Relaxed surfaces of SnCa2Te3 (P-3m1)

Miller indices refer to the conventional cell with roughly a = 4.5 Å, c = 11.1 Å. A slab's termination, or an adsorbate's site, needn't be the most stable one. Unless it was free, the lattice is the bulk crystal's, which may come from another functional.

A (01-12) slab (10 Ca, 5 Sn and 15 Te atoms), relaxed in r2SCAN+rVV10:
30
Lattice="4.4896 0 0 0 13.527 0 0 0 27.766" pbc="T T F"
Te 2.245 6.788 7.441
Te 2.245 2.333 7.504
Te 2.245 11.233 7.509
Ca 0 4.57 7.625
Sn 0 13.481 7.642
Ca 0 8.996 7.665
Sn 2.245 2.324 10.542
Te 0 13.5 10.619
Te 0 4.524 10.712
Ca 2.245 6.784 10.668
Ca 2.245 11.233 10.663
Te 0 9.006 10.752
Te 2.245 6.741 13.85
Te 2.245 2.199 13.916
Sn 0 4.47 13.883
Ca 0 8.975 13.896
Te 2.245 11.234 13.883
Ca 0 13.493 13.87
Te 0 13.462 17.014
Ca 2.245 2.157 17.098
Te 0 4.417 17.054
Te 0 8.968 17.147
Ca 2.245 11.235 17.103
Sn 2.245 6.617 17.224
Ca 0 4.37 20.141
Sn 0 8.986 20.124
Ca 0 13.472 20.101
Te 2.245 2.153 20.325
Te 2.245 6.607 20.262
Te 2.245 11.234 20.257

A (01-13) slab (20 Ca, 10 Sn and 30 Te atoms), relaxed in r2SCAN+rVV10:
60
Lattice="8.9792 0 0 -2.2448 16.08 0 0 0 28.4016" pbc="T T F"
Sn 6.735 15.619 7.739
Te -0.048 13.767 7.994
Te 4.531 13.771 7.994
Ca 2.249 11.679 8.584
Ca 6.729 11.665 8.601
Te 4.473 9.445 8.802
Te 0.015 9.471 8.81
Ca 2.226 7.349 9.42
Ca 6.753 7.362 9.403
Te -0.006 5.134 9.654
Te 4.492 5.116 9.692
Sn 2.344 2.878 10.279
Sn 6.64 2.886 10.284
Te 0.002 0.575 10.577
Te 4.488 0.658 10.59
Ca 0.022 14.487 11.056
Ca 4.466 14.488 11.056
Te 2.245 12.278 11.623
Te 6.733 12.283 11.652
Ca -0.007 10.088 11.949
Ca 4.495 10.085 11.941
Te 6.728 7.902 12.448
Te 2.249 7.908 12.457
Sn 0.006 5.693 12.622
Sn 4.479 5.728 12.701
Te 2.226 3.412 13.204
Te 6.754 3.412 13.207
Ca -0.002 1.16 13.701
Ca 4.491 1.185 13.658
Te 0 15.091 14.201
Te 4.49 15.091 14.201
Ca 2.246 12.943 14.701
Ca 6.733 12.917 14.743
Te 0.019 10.69 15.198
Te 4.47 10.69 15.195
Sn 6.745 8.374 15.701
Sn 2.238 8.41 15.78
Te -0.004 6.194 15.945
Te 4.496 6.2 15.954
Ca 2.252 4.014 16.453
Ca 6.729 4.018 16.46
Te 4.491 1.819 16.75
Te 0 1.824 16.778
Ca -0.022 15.696 17.345
Ca 4.513 15.694 17.345
Te 6.736 13.444 17.811
Te 2.243 13.527 17.825
Sn -0.099 11.224 18.122
Sn 4.584 11.216 18.117
Te 2.251 8.968 18.747
Te 6.732 8.987 18.71
Ca 4.471 6.74 18.998
Ca 0.019 6.753 18.981
Te 2.229 4.631 19.591
Te 6.751 4.657 19.599
Ca -0.004 2.423 19.817
Ca 4.495 2.437 19.801
Te 2.292 0.335 20.408
Te 6.693 0.331 20.407
Sn 2.244 14.563 20.662

A (01-11) slab (16 Ca, 8 Sn and 24 Te atoms), relaxed in r2SCAN+rVV10:
48
Lattice="8.9792 0 0 -2.2448 11.7315 0 0 0 29.6935" pbc="T T F"
Sn 0.003 0.464 7.704
Te 2.208 2.291 8.134
Te 6.765 2.281 8.127
Ca 4.501 4.399 8.842
Ca -0.011 4.375 8.883
Te 2.254 6.547 9.254
Te 6.724 6.578 9.26
Ca 0.037 8.597 10.057
Ca 4.452 8.607 10.056
Te 6.736 10.823 10.397
Te 2.243 10.811 10.495
Sn 2.328 1.319 11.055
Sn 6.648 1.314 11.057
Te 0.001 3.462 11.826
Te 4.489 3.457 11.77
Ca 2.229 5.666 12.373
Ca 6.749 5.663 12.368
Te -0.013 7.818 13.048
Te 4.502 7.806 13.039
Ca 2.245 10.004 13.569
Ca 6.733 10.004 13.622
Te 2.238 0.387 14.275
Te 6.74 0.391 14.27
Sn -0.001 2.584 14.798
Sn 4.49 2.571 14.896
Te 2.251 4.767 15.418
Te 6.729 4.763 15.423
Ca 0 6.882 16.124
Ca 4.491 6.882 16.072
Te 2.258 9.068 16.646
Te 6.722 9.08 16.654
Ca 0.015 11.22 17.321
Ca 4.475 11.223 17.325
Te 0 1.697 17.924
Te 4.489 1.692 17.868
Sn 2.162 3.835 18.639
Sn 6.821 3.84 18.637
Te 0.002 6.075 19.198
Te 4.488 6.063 19.297
Ca 2.208 8.289 19.636
Ca 6.772 8.279 19.637
Te -0.009 10.339 20.44
Te 4.5 10.308 20.433
Ca 4.501 0.779 20.81
Ca -0.011 0.756 20.852
Te 2.281 2.864 21.56
Te 6.703 2.874 21.566
Sn 4.487 4.69 21.989
